Relaxed structures from a DFT study of Ni substituting for Si at the Σ11 (113)[1-10] symmetric tilt grain boundary in fluorite NiSi2

They can include metastable forms and reference structures, such as a clean host or a free molecule. Learned potentials proposed many of the starting structures, and made any amorphous part.

A slab (Ni43Si83), relaxed in r2SCAN with the first 21 atoms held:
126
Lattice="5.7128 -6.3158 0 5.7128 6.3158 0 0 0 35.05" pbc="T T F"
Ni 3.911 -2.376 16.39
Ni 7.72 -2.376 16.39
Ni 5.816 3.94 16.39
Si 3.719 -0.104 16.989
Si 7.528 -0.104 16.989
Si 5.624 6.212 16.989
Si 3.239 -3.394 18.323
Si 7.047 -3.394 18.323
Si 5.179 -1.893 18.329
Si 8.988 -1.893 18.329
Ni 1.791 0.472 18.328
Ni 5.599 0.472 18.328
Ni 9.408 0.472 18.328
Si 5.143 2.922 18.323
Si 7.084 4.423 18.329
Si 3.718 -0.099 19.673
Si 7.527 -0.099 19.673
Si 5.623 6.217 19.673
Ni 3.9 -2.373 20.252
Ni 7.709 -2.373 20.252
Ni 5.804 3.943 20.252
Si 5.751 -2.813 6.495
Si 3.847 3.503 6.495
Si 7.655 3.503 6.495
Ni 1.943 -0.481 6.908
Ni 5.752 -0.481 6.908
Ni 9.56 -0.48 6.907
Si 1.937 1.877 7.083
Si 5.746 1.877 7.083
Si 9.555 1.877 7.082
Si 5.752 -6.228 7.937
Si 3.848 0.088 7.938
Si 7.657 0.088 7.938
Ni 5.747 -3.956 8.575
Ni 3.843 2.36 8.574
Ni 7.652 2.36 8.575
Si 1.941 -1.658 8.81
Si 5.749 -1.658 8.81
Si 9.558 -1.658 8.81
Si 3.843 -3.403 9.694
Si 7.652 -3.403 9.694
Si 5.747 2.913 9.694
Ni 3.846 -1.087 10.037
Ni 7.655 -1.087 10.037
Ni 5.75 5.228 10.037
Si 5.743 -5.14 10.488
Si 3.838 1.175 10.488
Si 7.647 1.175 10.488
Si 1.942 -0.549 11.231
Si 5.75 -0.549 11.231
Si 9.559 -0.55 11.231
Ni 1.932 1.726 11.744
Ni 5.74 1.726 11.744
Ni 9.549 1.726 11.745
Si 3.85 -2.284 12.03
Si 7.659 -2.284 12.03
Si 5.755 4.032 12.03
Si 5.741 -4.031 12.956
Si 3.836 2.285 12.956
Si 7.644 2.285 12.956
Ni 1.946 -1.724 13.212
Ni 5.754 -1.724 13.211
Ni 9.563 -1.724 13.212
Si 1.933 0.534 13.731
Si 5.741 0.534 13.731
Si 9.55 0.534 13.732
Si 3.847 -1.197 14.479
Si 7.655 -1.197 14.479
Si 5.751 5.119 14.479
Ni 5.736 -5.24 14.958
Ni 3.831 1.077 14.958
Ni 7.638 1.076 14.957
Si 5.787 -2.894 15.268
Si 3.883 3.423 15.268
Si 7.691 3.422 15.268
Si 1.905 1.608 16.233
Si 5.714 1.608 16.232
Si 9.522 1.607 16.231
Si 1.897 1.616 20.433
Si 5.705 1.616 20.433
Si 9.512 1.612 20.412
Si 5.767 -2.887 21.394
Si 3.871 3.398 21.386
Si 7.685 3.428 21.39
Ni 5.708 -5.231 21.678
Ni 3.82 1.084 21.689
Ni 7.642 1.082 21.678
Si 3.833 -1.182 22.169
Si 7.623 -1.195 22.178
Si 5.75 5.122 22.173
Si 1.917 0.543 22.916
Si 5.733 0.54 22.915
Si 9.538 0.519 22.934
Ni 9.544 -1.756 23.376
Ni 1.963 -1.705 23.434
Ni 5.707 -1.708 23.44
Si 5.696 -4.02 23.693
Si 7.676 2.3 23.688
Si 3.832 2.245 23.79
Si 7.632 -2.293 24.582
Si 5.747 4.022 24.566
Si 3.832 -2.311 24.676
Ni 5.836 1.749 24.835
Ni 1.831 1.75 24.842
Ni 9.539 1.712 24.921
Si 9.538 -0.577 25.362
Si 2.043 -0.499 25.477
Si 5.619 -0.503 25.481
Ni 3.836 1.142 26.095
Si 5.738 -5.165 26.155
Si 7.629 1.146 26.158
Ni 7.648 -1.118 26.482
Ni 5.723 5.205 26.456
Ni 3.814 -1.29 26.717
Si 7.764 -3.494 26.939
Si 5.634 2.847 26.919
Si 3.826 -3.543 27.119
Si 1.797 -1.704 27.888
Si 5.848 -1.695 27.92
Si 9.55 -1.482 27.977
Ni 5.849 -4.014 28.061
Ni 7.517 2.295 28.065
Si 4.027 0.309 28.238
Ni 3.857 2.558 28.218
Si 0.099 0.02 28.528
Si 7.561 0.028 28.54

A slab (Ni43Si83), relaxed in r2SCAN with the first 21 atoms held:
126
Lattice="5.7128 -6.3158 0 5.7128 6.3158 0 0 0 35.05" pbc="T T F"
Ni 3.911 -2.376 16.39
Ni 7.72 -2.376 16.39
Ni 5.816 3.94 16.39
Si 3.719 -0.104 16.989
Si 7.528 -0.104 16.989
Si 5.624 6.212 16.989
Si 3.239 -3.394 18.323
Si 7.047 -3.394 18.323
Si 5.179 -1.893 18.329
Si 8.988 -1.893 18.329
Ni 1.791 0.472 18.328
Ni 5.599 0.472 18.328
Ni 9.408 0.472 18.328
Si 5.143 2.922 18.323
Si 7.084 4.423 18.329
Si 3.718 -0.099 19.673
Si 7.527 -0.099 19.673
Si 5.623 6.217 19.673
Ni 3.9 -2.373 20.252
Ni 7.709 -2.373 20.252
Ni 5.804 3.943 20.252
Si 5.822 -2.89 6.516
Si 7.588 3.426 6.512
Ni 9.567 -0.363 6.776
Si 3.905 3.675 6.804
Ni 1.828 -0.584 6.917
Ni 5.871 -0.581 6.915
Si 5.851 1.734 7.148
Si 9.561 1.912 7.071
Si 1.843 1.732 7.161
Si 3.85 -0.088 7.849
Si 7.774 -0.032 8.046
Si 11.357 -0.028 8.049
Ni 3.845 2.136 8.423
Ni 5.744 -4.002 8.615
Ni 7.66 2.313 8.61
Si 1.941 -1.721 8.827
Si 5.755 -1.719 8.826
Ni 9.561 -1.734 8.922
Si 7.763 -3.372 9.613
Si 5.645 2.943 9.615
Si 3.845 -3.459 9.714
Ni 3.85 -1.144 10.027
Ni 7.554 -1.095 10.12
Ni 5.861 5.22 10.121
Si 3.84 1.125 10.444
Si 5.757 -5.162 10.52
Si 7.63 1.157 10.518
Si 9.563 -0.615 11.147
Si 1.989 -0.556 11.258
Si 5.711 -0.556 11.256
Ni 1.965 1.73 11.729
Ni 5.711 1.729 11.729
Ni 9.549 1.682 11.765
Si 3.851 -2.323 12.03
Si 7.66 -2.298 12.05
Si 5.757 4.018 12.051
Si 5.753 -4.045 12.941
Si 7.635 2.271 12.941
Si 3.839 2.293 12.955
Ni 1.966 -1.742 13.232
Ni 5.74 -1.741 13.232
Ni 9.565 -1.726 13.221
Si 1.942 0.526 13.719
Si 5.731 0.527 13.72
Si 9.55 0.515 13.731
Si 3.847 -1.198 14.488
Si 7.653 -1.201 14.471
Si 5.756 5.115 14.471
Ni 5.746 -5.244 14.954
Ni 3.83 1.074 14.961
Ni 7.628 1.073 14.955
Si 5.787 -2.903 15.274
Si 3.883 3.419 15.269
Si 7.692 3.414 15.275
Si 1.908 1.609 16.231
Si 5.712 1.608 16.231
Si 9.523 1.607 16.217
Si 1.895 1.613 20.427
Si 5.702 1.613 20.426
Si 9.512 1.614 20.425
Si 5.774 -2.889 21.383
Si 3.87 3.426 21.383
Si 7.679 3.427 21.383
Ni 5.722 -5.227 21.7
Ni 3.818 1.089 21.702
Ni 7.627 1.089 21.7
Si 3.831 -1.188 22.165
Si 7.639 -1.188 22.165
Si 5.735 5.128 22.165
Si 1.92 0.548 22.94
Si 5.729 0.548 22.94
Si 9.537 0.548 22.94
Ni 1.929 -1.716 23.414
Ni 5.738 -1.716 23.414
Ni 9.546 -1.716 23.414
Si 5.725 -4.016 23.712
Si 3.821 2.3 23.713
Si 7.63 2.3 23.712
Si 3.833 -2.265 24.616
Si 7.642 -2.265 24.617
Si 5.737 4.05 24.616
Ni 1.917 1.76 24.919
Ni 5.725 1.759 24.919
Ni 9.534 1.76 24.918
Si 1.929 -0.529 25.399
Si 5.738 -0.529 25.399
Si 9.546 -0.529 25.399
Si 5.727 -5.104 26.186
Si 3.823 1.211 26.186
Si 7.631 1.212 26.186
Ni 3.833 -1.063 26.528
Ni 7.642 -1.063 26.528
Ni 5.737 5.253 26.528
Si 3.83 -3.353 27.046
Si 7.639 -3.353 27.046
Si 5.735 2.963 27.046
Si 1.924 -1.545 27.979
Si 5.732 -1.545 27.979
Si 9.541 -1.545 27.979
Ni 5.734 -3.908 28.076
Ni 3.83 2.408 28.076
Ni 7.638 2.408 28.076
Si 5.737 -6.204 28.563
Si 3.833 0.112 28.563
Si 7.642 0.112 28.563

A slab (Ni43Si83), relaxed in r2SCAN with the first 21 atoms held:
126
Lattice="5.7128 -6.3158 0 5.7128 6.3158 0 0 0 35.05" pbc="T T F"
Ni 3.911 -2.376 16.39
Ni 7.72 -2.376 16.39
Ni 5.816 3.94 16.39
Si 3.719 -0.104 16.989
Si 7.528 -0.104 16.989
Si 5.624 6.212 16.989
Si 3.239 -3.394 18.323
Si 7.047 -3.394 18.323
Si 5.179 -1.893 18.329
Si 8.988 -1.893 18.329
Ni 1.791 0.472 18.328
Ni 5.599 0.472 18.328
Ni 9.408 0.472 18.328
Si 5.143 2.922 18.323
Si 7.084 4.423 18.329
Si 3.718 -0.099 19.673
Si 7.527 -0.099 19.673
Si 5.623 6.217 19.673
Ni 3.9 -2.373 20.252
Ni 7.709 -2.373 20.252
Ni 5.804 3.943 20.252
Si 7.636 3.298 6.521
Si 6.028 -2.892 6.604
Si 3.227 3.555 6.613
Ni 1.927 -0.759 6.865
Ni 5.771 -0.557 6.936
Ni 9.494 -0.52 6.92
Si 9.514 1.812 7.117
Si 5.863 1.751 7.201
Ni 1.914 1.808 7.336
Si 5.82 -6.168 7.809
Si 3.745 0.155 7.814
Si 7.642 0.045 8.025
Ni 3.988 2.376 8.509
Ni 5.609 -3.977 8.611
Ni 7.682 2.279 8.683
Si 1.946 -1.739 8.819
Si 5.739 -1.686 8.837
Si 9.593 -1.657 8.829
Si 7.664 -3.471 9.533
Si 5.78 2.906 9.708
Si 3.82 -3.406 9.757
Ni 3.841 -1.072 10.012
Ni 5.768 5.227 10.024
Ni 7.663 -1.158 10.072
Si 3.855 1.185 10.44
Si 5.725 -5.154 10.501
Si 7.656 1.108 10.562
Si 5.743 -0.563 11.229
Si 9.574 -0.567 11.238
Si 1.949 -0.543 11.214
Ni 1.943 1.721 11.705
Ni 5.742 1.713 11.763
Ni 9.546 1.706 11.801
Si 3.846 -2.286 12.025
Si 7.663 -2.315 12.037
Si 5.759 4.024 12.025
Si 5.758 -4.038 12.945
Si 3.832 2.278 12.942
Si 7.64 2.277 12.976
Ni 1.947 -1.726 13.204
Ni 5.747 -1.733 13.214
Ni 9.575 -1.734 13.22
Si 1.937 0.533 13.71
Si 5.737 0.524 13.74
Si 9.552 0.519 13.76
Si 3.842 -1.198 14.478
Si 7.655 -1.204 14.468
Si 5.758 5.119 14.479
Ni 5.75 -5.239 14.959
Ni 3.824 1.075 14.957
Ni 7.633 1.067 14.975
Si 5.789 -2.896 15.271
Si 3.883 3.416 15.272
Si 7.69 3.421 15.269
Si 1.909 1.608 16.235
Si 5.708 1.606 16.234
Si 9.527 1.607 16.23
Si 1.895 1.613 20.427
Si 5.702 1.613 20.427
Si 9.512 1.614 20.427
Si 5.774 -2.889 21.383
Si 3.87 3.426 21.383
Si 7.679 3.427 21.382
Ni 5.723 -5.227 21.701
Ni 3.818 1.089 21.701
Ni 7.627 1.089 21.7
Si 3.831 -1.188 22.165
Si 7.64 -1.188 22.165
Si 5.735 5.128 22.165
Si 1.921 0.548 22.941
Si 5.729 0.548 22.94
Si 9.538 0.548 22.94
Ni 1.929 -1.716 23.413
Ni 5.738 -1.716 23.414
Ni 9.546 -1.716 23.413
Si 5.726 -4.016 23.712
Si 3.821 2.3 23.712
Si 7.63 2.3 23.712
Si 3.833 -2.265 24.616
Si 7.642 -2.265 24.616
Si 5.737 4.05 24.616
Ni 1.917 1.76 24.919
Ni 5.726 1.759 24.918
Ni 9.534 1.76 24.918
Si 1.929 -0.529 25.398
Si 5.738 -0.529 25.398
Si 9.546 -0.529 25.398
Si 5.727 -5.104 26.185
Si 3.823 1.211 26.185
Si 7.631 1.211 26.185
Ni 3.833 -1.063 26.528
Ni 7.642 -1.063 26.528
Ni 5.737 5.253 26.527
Si 3.831 -3.354 27.045
Si 7.639 -3.353 27.045
Si 5.735 2.963 27.045
Si 1.924 -1.546 27.978
Si 5.733 -1.545 27.979
Si 9.541 -1.545 27.979
Ni 5.734 -3.908 28.075
Ni 3.83 2.408 28.075
Ni 7.639 2.408 28.075
Si 5.737 -6.204 28.562
Si 3.833 0.112 28.562
Si 7.642 0.113 28.563
